Relaxed structures: Fm-3m Al(100) on I4/mmm Gd2BiO2(001)

17 cells of Al(100) on 9 of Gd2BiO2(001), with [053] along [010]; the film is strained by +0.4% and +0.4% in the plane and −0.3% along its normal. The learned potential PET-MAD placed the film on the substrate, for up to three pairs of terminations. DFT then relaxed up to 6 Å on each side of the interface, with the rest of the substrate held and the rest of the film rigid, and the same atoms of each slab alone.

The interface (102 Al, 18 Bi, 36 Gd and 36 O atoms), relaxed in r2SCAN+rVV10:
192
Lattice="11.6463 0 0 0 11.6463 0 0 0 38.4" pbc="T T F"
Bi 3.873 0 7.209
Bi 7.755 0 7.209
Bi 11.637 0 7.209
Bi 3.873 3.882 7.209
Bi 7.755 3.882 7.209
Bi 11.637 3.882 7.209
Bi 3.873 7.764 7.209
Bi 7.755 7.764 7.209
Bi 11.637 7.764 7.209
Gd 1.93 1.942 9.673
Gd 5.812 1.942 9.673
Gd 9.694 1.942 9.673
Gd 1.93 5.824 9.673
Gd 5.812 5.824 9.673
Gd 9.694 5.824 9.673
Gd 1.93 9.706 9.673
Gd 5.812 9.706 9.673
Gd 9.694 9.706 9.673
O 1.932 0.001 10.777
O 5.814 0.001 10.777
O 9.696 0.001 10.777
O 3.873 1.942 10.777
O 7.755 1.942 10.777
O 11.637 1.942 10.777
O 1.932 3.883 10.777
O 5.814 3.883 10.777
O 9.696 3.883 10.777
O 3.873 5.825 10.777
O 7.755 5.825 10.777
O 11.637 5.825 10.777
O 1.932 7.765 10.777
O 5.814 7.765 10.777
O 9.696 7.765 10.777
O 3.873 9.707 10.777
O 7.755 9.707 10.777
O 11.637 9.707 10.777
Gd 3.871 0.003 11.856
Gd 7.753 0.003 11.856
Gd 11.636 0.003 11.856
Gd 3.871 3.885 11.856
Gd 7.753 3.885 11.856
Gd 11.636 3.885 11.856
Gd 3.871 7.767 11.856
Gd 7.753 7.767 11.856
Gd 11.636 7.767 11.856
Bi 1.941 1.941 14.056
Bi 5.823 1.941 14.056
Bi 9.705 1.941 14.056
Bi 1.941 5.823 14.056
Bi 5.823 5.823 14.056
Bi 9.705 5.823 14.056
Bi 1.941 9.705 14.056
Bi 5.823 9.705 14.056
Bi 9.705 9.705 14.056
Gd 3.89 0.015 16.24
Gd 7.772 3.878 16.233
Gd 7.75 7.779 16.242
Gd 11.635 11.64 16.235
Gd 0 3.903 16.26
Gd 3.865 3.882 16.259
Gd 0.012 7.764 16.257
Gd 3.882 7.756 16.257
Gd 7.764 11.645 16.268
O 1.937 0.004 17.368
O 5.822 0.007 17.424
O 9.706 -0.001 17.424
O 3.873 1.946 17.422
O 7.768 1.945 17.414
O 11.64 1.942 17.379
O 1.929 3.883 17.439
O 5.825 3.881 17.376
O 9.705 3.896 17.41
O 3.884 5.815 17.427
O 7.759 5.827 17.368
O 11.641 5.838 17.441
O 1.952 7.772 17.429
O 5.817 7.759 17.419
O 9.7 7.77 17.382
O 0.008 9.704 17.407
O 3.882 9.715 17.381
O 7.76 9.707 17.434
Gd 1.911 1.911 18.491
Gd 5.823 1.966 18.483
Gd 9.72 1.955 18.481
Gd 1.946 5.832 18.5
Gd 5.848 5.797 18.492
Gd 9.666 5.849 18.491
Gd 1.961 9.74 18.492
Gd 5.797 9.703 18.487
Gd 9.721 9.687 18.485
Al 3.209 0.274 21.13
Al 8.002 4.373 21.096
Al 7.317 7.148 21.143
Al 0.436 11.234 21.11
Al 11.448 2.325 21.245
Al 5.259 3.717 21.226
Al 10.048 7.809 21.241
Al 3.893 9.183 21.224
Al 2.546 3.071 21.325
Al 10.786 5.038 21.307
Al 4.509 6.463 21.285
Al 1.122 8.44 21.267
Al 5.927 0.895 21.377
Al 8.615 1.647 21.36
Al 6.681 9.858 21.415
Al 9.36 10.607 21.395
Al 1.82 5.751 21.509
Al 1.503 1.28 23.216
Al 6.301 5.426 23.203
Al 9.008 6.081 23.211
Al 2.157 10.22 23.198
Al 10.422 0.64 23.272
Al 4.222 1.979 23.264
Al 6.947 2.705 23.264
Al 9.694 3.361 23.254
Al 0.794 4.005 23.316
Al 3.581 4.727 23.31
Al 0.079 6.793 23.307
Al 2.861 7.507 23.302
Al 5.602 8.137 23.266
Al 8.362 8.807 23.287
Al 11.091 9.534 23.256
Al 4.877 10.872 23.28
Al 7.65 11.587 23.337
Al 3.198 0.272 25.261
Al 5.933 0.962 25.278
Al 8.68 1.652 25.277
Al 11.42 2.328 25.277
Al 2.519 3.009 25.276
Al 5.256 3.701 25.275
Al 7.992 4.386 25.257
Al 10.729 5.066 25.274
Al 1.829 5.757 25.276
Al 4.575 6.445 25.275
Al 7.313 7.123 25.262
Al 10.05 7.81 25.278
Al 1.139 8.502 25.273
Al 3.882 9.181 25.276
Al 6.624 9.86 25.278
Al 9.372 10.552 25.277
Al 0.461 11.239 25.258
Al 10.393 0.617 27.252
Al 1.487 1.302 27.252
Al 4.227 1.988 27.252
Al 6.967 2.673 27.252
Al 9.708 3.358 27.252
Al 0.802 4.043 27.252
Al 3.542 4.728 27.252
Al 6.282 5.413 27.252
Al 9.023 6.098 27.252
Al 0.117 6.783 27.252
Al 2.857 7.468 27.252
Al 5.597 8.153 27.252
Al 8.338 8.838 27.252
Al 11.078 9.523 27.252
Al 2.172 10.209 27.252
Al 4.912 10.893 27.252
Al 7.652 11.579 27.252
Al 3.197 0.274 29.259
Al 5.937 0.959 29.259
Al 8.677 1.644 29.259
Al 11.417 2.329 29.259
Al 2.511 3.014 29.259
Al 5.252 3.699 29.259
Al 7.992 4.384 29.259
Al 10.732 5.069 29.259
Al 1.826 5.754 29.259
Al 4.567 6.439 29.259
Al 7.307 7.124 29.259
Al 10.047 7.809 29.259
Al 1.141 8.494 29.259
Al 3.882 9.18 29.259
Al 6.622 9.865 29.259
Al 9.362 10.55 29.259
Al 0.456 11.235 29.259
Al 10.39 0.615 31.282
Al 1.484 1.3 31.282
Al 4.224 1.985 31.282
Al 6.965 2.67 31.282
Al 9.705 3.355 31.282
Al 0.799 4.04 31.282
Al 3.539 4.726 31.282
Al 6.28 5.411 31.282
Al 9.02 6.096 31.282
Al 0.114 6.781 31.282
Al 2.854 7.466 31.282
Al 5.595 8.151 31.282
Al 8.335 8.836 31.282
Al 11.075 9.521 31.282
Al 2.169 10.206 31.282
Al 4.91 10.891 31.282
Al 7.65 11.576 31.282

The strained slab of Fm-3m Al(100) alone (102 Al atoms), relaxed in r2SCAN+rVV10:
102
Lattice="11.6463 0 0 0 11.6463 0 0 0 24" pbc="T T F"
Al 3.202 0.275 6.898
Al 5.942 0.96 6.898
Al 8.682 1.645 6.898
Al 11.423 2.33 6.898
Al 2.517 3.015 6.898
Al 5.257 3.7 6.898
Al 7.997 4.385 6.898
Al 10.738 5.07 6.898
Al 1.831 5.755 6.898
Al 4.572 6.44 6.898
Al 7.312 7.125 6.898
Al 10.052 7.811 6.898
Al 1.146 8.496 6.898
Al 3.887 9.181 6.898
Al 6.627 9.866 6.898
Al 9.367 10.551 6.898
Al 0.461 11.236 6.898
Al 10.395 0.617 8.964
Al 1.489 1.302 8.964
Al 4.229 1.988 8.964
Al 6.97 2.673 8.964
Al 9.71 3.358 8.964
Al 0.804 4.043 8.964
Al 3.544 4.728 8.964
Al 6.285 5.413 8.964
Al 9.025 6.098 8.964
Al 0.119 6.783 8.964
Al 2.859 7.468 8.964
Al 5.6 8.153 8.964
Al 8.34 8.838 8.964
Al 11.08 9.523 8.964
Al 2.174 10.208 8.964
Al 4.915 10.893 8.964
Al 7.655 11.579 8.964
Al 3.202 0.275 11.015
Al 5.942 0.96 11.015
Al 8.683 1.645 11.015
Al 11.423 2.33 11.015
Al 2.517 3.015 11.015
Al 5.257 3.7 11.015
Al 7.998 4.385 11.015
Al 10.738 5.07 11.015
Al 1.832 5.755 11.015
Al 4.572 6.44 11.015
Al 7.313 7.126 11.015
Al 10.053 7.811 11.015
Al 1.147 8.496 11.015
Al 3.887 9.181 11.015
Al 6.628 9.866 11.015
Al 9.368 10.551 11.015
Al 0.462 11.236 11.015
Al 10.396 0.618 13.007
Al 1.49 1.303 13.007
Al 4.23 1.988 13.007
Al 6.97 2.673 13.007
Al 9.711 3.358 13.007
Al 0.805 4.043 13.007
Al 3.545 4.728 13.007
Al 6.285 5.413 13.007
Al 9.026 6.098 13.007
Al 0.12 6.783 13.007
Al 2.86 7.468 13.007
Al 5.6 8.153 13.007
Al 8.341 8.838 13.007
Al 11.081 9.524 13.007
Al 2.175 10.209 13.007
Al 4.915 10.894 13.007
Al 7.655 11.579 13.007
Al 3.2 0.274 15.014
Al 5.94 0.959 15.014
Al 8.68 1.644 15.014
Al 11.421 2.329 15.014
Al 2.514 3.014 15.014
Al 5.255 3.699 15.014
Al 7.995 4.384 15.014
Al 10.735 5.069 15.014
Al 1.829 5.754 15.014
Al 4.57 6.439 15.014
Al 7.31 7.124 15.014
Al 10.05 7.809 15.014
Al 1.144 8.495 15.014
Al 3.885 9.18 15.014
Al 6.625 9.865 15.014
Al 9.365 10.55 15.014
Al 0.459 11.235 15.014
Al 10.393 0.615 17.037
Al 1.487 1.3 17.037
Al 4.228 1.985 17.037
Al 6.968 2.67 17.037
Al 9.708 3.356 17.037
Al 0.802 4.041 17.037
Al 3.542 4.726 17.037
Al 6.283 5.411 17.037
Al 9.023 6.096 17.037
Al 0.117 6.781 17.037
Al 2.857 7.466 17.037
Al 5.598 8.151 17.037
Al 8.338 8.836 17.037
Al 11.078 9.521 17.037
Al 2.172 10.206 17.037
Al 4.913 10.891 17.037
Al 7.653 11.576 17.037

The interface (102 Al, 18 Bi, 36 Gd and 36 O atoms), relaxed in r2SCAN+rVV10:
192
Lattice="11.6463 0 0 0 11.6463 0 0 0 38.4" pbc="T T F"
Gd 1.939 1.944 7.65
Gd 5.821 1.944 7.65
Gd 9.703 1.944 7.65
Gd 1.939 5.826 7.65
Gd 5.821 5.826 7.65
Gd 9.703 5.826 7.65
Gd 1.939 9.709 7.65
Gd 5.821 9.709 7.65
Gd 9.703 9.709 7.65
O 1.94 0.002 8.604
O 5.822 0.002 8.604
O 9.704 0.002 8.604
O 3.88 1.944 8.601
O 7.762 1.944 8.601
O 11.644 1.944 8.601
O 1.94 3.884 8.604
O 5.822 3.884 8.604
O 9.704 3.884 8.604
O 3.88 5.827 8.601
O 7.762 5.827 8.601
O 11.644 5.827 8.601
O 1.94 7.766 8.604
O 5.822 7.766 8.604
O 9.704 7.766 8.604
O 3.88 9.709 8.601
O 7.762 9.709 8.601
O 11.644 9.709 8.601
Gd 3.878 0.002 9.824
Gd 7.761 0.002 9.824
Gd 11.643 0.002 9.824
Gd 3.878 3.884 9.824
Gd 7.761 3.884 9.824
Gd 11.643 3.884 9.824
Gd 3.878 7.766 9.824
Gd 7.761 7.766 9.824
Gd 11.643 7.766 9.824
Bi 1.941 1.941 11.874
Bi 5.823 1.941 11.874
Bi 9.705 1.941 11.874
Bi 1.941 5.823 11.874
Bi 5.823 5.823 11.874
Bi 9.705 5.823 11.874
Bi 1.941 9.705 11.874
Bi 5.823 9.705 11.874
Bi 9.705 9.705 11.874
Gd 0.003 0.002 14.022
Gd 3.881 0.013 14.016
Gd 7.763 0.001 14.02
Gd -0.001 3.886 14.025
Gd 3.881 3.873 14.018
Gd 7.763 3.884 14.024
Gd 3.878 7.765 14.002
Gd 7.775 7.764 14.016
Gd 11.636 7.764 14.017
O 3.882 5.819 15.146
O 1.933 7.762 15.149
O 5.827 7.767 15.141
O 3.877 9.714 15.144
O 1.946 0.007 15.169
O 5.818 0.001 15.168
O 9.707 0.006 15.164
O 3.882 1.943 15.193
O 7.769 1.941 15.169
O 11.643 1.944 15.168
O 1.944 3.885 15.172
O 5.82 3.881 15.167
O 9.704 3.879 15.171
O 7.762 5.829 15.172
O 11.642 5.828 15.172
O 9.705 7.765 15.191
O 0.003 9.702 15.168
O 7.767 9.703 15.162
Gd 1.927 1.946 16.284
Gd 5.838 1.941 16.279
Gd 9.708 1.94 16.306
Gd 1.95 5.836 16.273
Gd 5.808 5.836 16.27
Gd 9.701 5.811 16.284
Gd 1.952 9.699 16.268
Gd 5.813 9.693 16.263
Gd 9.707 9.722 16.276
Bi 3.857 7.78 18.281
Bi 7.653 3.92 18.381
Bi 0.039 3.993 18.381
Bi 7.712 11.508 18.378
Bi 0.132 11.59 18.373
Bi 3.844 0.097 18.616
Bi 3.976 3.817 18.558
Bi 11.542 7.695 18.613
Bi 7.825 7.864 18.555
Al 5.262 2.188 20.722
Al 1.858 4.251 20.679
Al 7.348 5.677 20.688
Al 10.042 6.308 20.746
Al 9.416 9.067 20.74
Al 0.465 9.758 20.691
Al 5.938 11.131 20.702
Al 2.501 1.561 20.763
Al 8.779 0.152 20.872
Al 11.426 0.929 20.883
Al 8.001 2.802 20.855
Al 10.655 3.577 20.871
Al 4.655 5.027 20.917
Al 1.243 6.942 20.899
Al 3.903 7.683 20.949
Al 6.561 8.433 20.917
Al 3.155 10.344 20.893
Al 4.233 0.495 22.758
Al 6.986 1.137 22.765
Al 0.798 2.609 22.777
Al 3.561 3.242 22.755
Al 6.316 3.918 22.759
Al 8.984 4.595 22.769
Al 0.122 5.28 22.759
Al 2.903 5.938 22.831
Al 5.646 6.697 22.841
Al 8.352 7.358 22.757
Al 11.099 8.031 22.758
Al 2.152 8.686 22.826
Al 4.89 9.435 22.829
Al 7.677 10.104 22.766
Al 10.457 10.783 22.773
Al 1.49 11.473 22.766
Al 9.715 1.865 22.884
Al 2.529 1.521 24.736
Al 5.266 2.217 24.729
Al 10.07 6.323 24.73
Al 9.374 9.06 24.735
Al 8.697 0.148 24.79
Al 11.441 0.846 24.79
Al 8 2.892 24.79
Al 10.743 3.59 24.79
Al 1.847 4.257 24.78
Al 4.587 4.943 24.786
Al 7.335 5.64 24.779
Al 1.15 7.004 24.782
Al 3.896 7.692 24.796
Al 6.646 8.38 24.787
Al 0.464 9.744 24.778
Al 3.211 10.44 24.783
Al 5.95 11.127 24.774
Al 4.241 0.499 26.764
Al 6.981 1.184 26.764
Al 9.721 1.869 26.764
Al 0.815 2.554 26.764
Al 3.556 3.239 26.764
Al 6.296 3.924 26.764
Al 9.036 4.609 26.764
Al 0.13 5.294 26.764
Al 2.871 5.979 26.764
Al 5.611 6.664 26.764
Al 8.351 7.35 26.764
Al 11.091 8.035 26.764
Al 2.186 8.72 26.764
Al 4.926 9.405 26.764
Al 7.666 10.09 26.764
Al 10.406 10.775 26.764
Al 1.5 11.46 26.764
Al 8.691 0.155 28.771
Al 11.431 0.84 28.771
Al 2.525 1.525 28.771
Al 5.265 2.21 28.771
Al 8.006 2.895 28.771
Al 10.746 3.58 28.771
Al 1.84 4.265 28.771
Al 4.58 4.95 28.771
Al 7.321 5.636 28.771
Al 10.061 6.321 28.771
Al 1.155 7.006 28.771
Al 3.895 7.691 28.771
Al 6.636 8.376 28.771
Al 9.376 9.061 28.771
Al 0.47 9.746 28.771
Al 3.21 10.431 28.771
Al 5.95 11.116 28.771
Al 4.238 0.496 30.794
Al 6.978 1.181 30.794
Al 9.719 1.867 30.794
Al 0.813 2.552 30.794
Al 3.553 3.237 30.794
Al 6.293 3.922 30.794
Al 9.034 4.607 30.794
Al 0.128 5.292 30.794
Al 2.868 5.977 30.794
Al 5.608 6.662 30.794
Al 8.348 7.347 30.794
Al 11.089 8.032 30.794
Al 2.183 8.717 30.794
Al 4.923 9.402 30.794
Al 7.663 10.088 30.794
Al 10.404 10.773 30.794
Al 1.498 11.458 30.794

The slab of I4/mmm Gd2BiO2(001) alone (18 Bi, 36 Gd and 36 O atoms), relaxed in r2SCAN+rVV10:
90
Lattice="11.6463 0 0 0 11.6463 0 0 0 25.6" pbc="T T F"
Gd 1.939 1.944 7.2
Gd 5.821 1.944 7.2
Gd 9.703 1.944 7.2
Gd 1.939 5.826 7.2
Gd 5.821 5.826 7.2
Gd 9.703 5.826 7.2
Gd 1.939 9.709 7.2
Gd 5.821 9.709 7.2
Gd 9.703 9.709 7.2
O 1.94 0.002 8.154
O 5.822 0.002 8.154
O 9.704 0.002 8.154
O 3.88 1.944 8.151
O 7.762 1.944 8.151
O 11.644 1.944 8.151
O 1.94 3.884 8.154
O 5.822 3.884 8.154
O 9.704 3.884 8.154
O 3.88 5.827 8.151
O 7.762 5.827 8.151
O 11.644 5.827 8.151
O 1.94 7.766 8.154
O 5.822 7.766 8.154
O 9.704 7.766 8.154
O 3.88 9.709 8.151
O 7.762 9.709 8.151
O 11.644 9.709 8.151
Gd 3.878 0.002 9.374
Gd 7.761 0.002 9.374
Gd 11.643 0.002 9.374
Gd 3.878 3.884 9.374
Gd 7.761 3.884 9.374
Gd 11.643 3.884 9.374
Gd 3.878 7.766 9.374
Gd 7.761 7.766 9.374
Gd 11.643 7.766 9.374
Bi 1.941 1.941 11.424
Bi 5.823 1.941 11.424
Bi 9.705 1.941 11.424
Bi 1.941 5.823 11.424
Bi 5.823 5.823 11.424
Bi 9.705 5.823 11.424
Bi 1.941 9.705 11.424
Bi 5.823 9.705 11.424
Bi 9.705 9.705 11.424
Gd 0.056 0.002 13.647
Gd 3.847 0.007 13.649
Gd 7.743 0.021 13.559
Gd 7.761 7.708 13.647
Gd 0.021 3.908 13.677
Gd 3.875 3.89 13.665
Gd 7.757 3.918 13.652
Gd 0.042 7.722 13.73
Gd 3.857 7.744 13.675
O 9.709 0.004 14.645
O 7.759 9.701 14.645
O 5.814 0.021 14.69
O 3.858 1.942 14.739
O 0.04 1.95 14.745
O 7.743 1.95 14.691
O 5.822 3.907 14.741
O 9.712 3.916 14.738
O 5.814 7.725 14.745
O 3.849 9.698 14.736
O 1.942 3.897 14.805
O 3.868 5.823 14.805
O 9.711 7.718 14.762
O 0.045 9.698 14.762
O 1.946 0.002 14.872
O 0.029 5.806 14.914
O 7.762 5.819 14.875
O 1.958 7.736 14.911
Gd 9.692 1.928 15.798
Gd 5.836 9.718 15.798
Gd 9.684 9.726 15.786
Gd 5.805 1.958 15.883
Gd 1.968 1.983 15.971
Gd 2.011 5.755 16.029
Gd 5.779 5.798 15.972
Gd 9.705 5.798 15.973
Gd 1.968 9.705 15.971
Bi 3.985 3.775 18.149
Bi 7.713 0.052 18.379
Bi 8.053 3.464 18.367
Bi 7.836 8.448 18.449
Bi 4.291 11.363 18.362
Bi 10.963 11.575 18.45
Bi 11.162 3.318 18.459
Bi 4.431 8.254 18.453
Bi 11.02 8.386 18.496
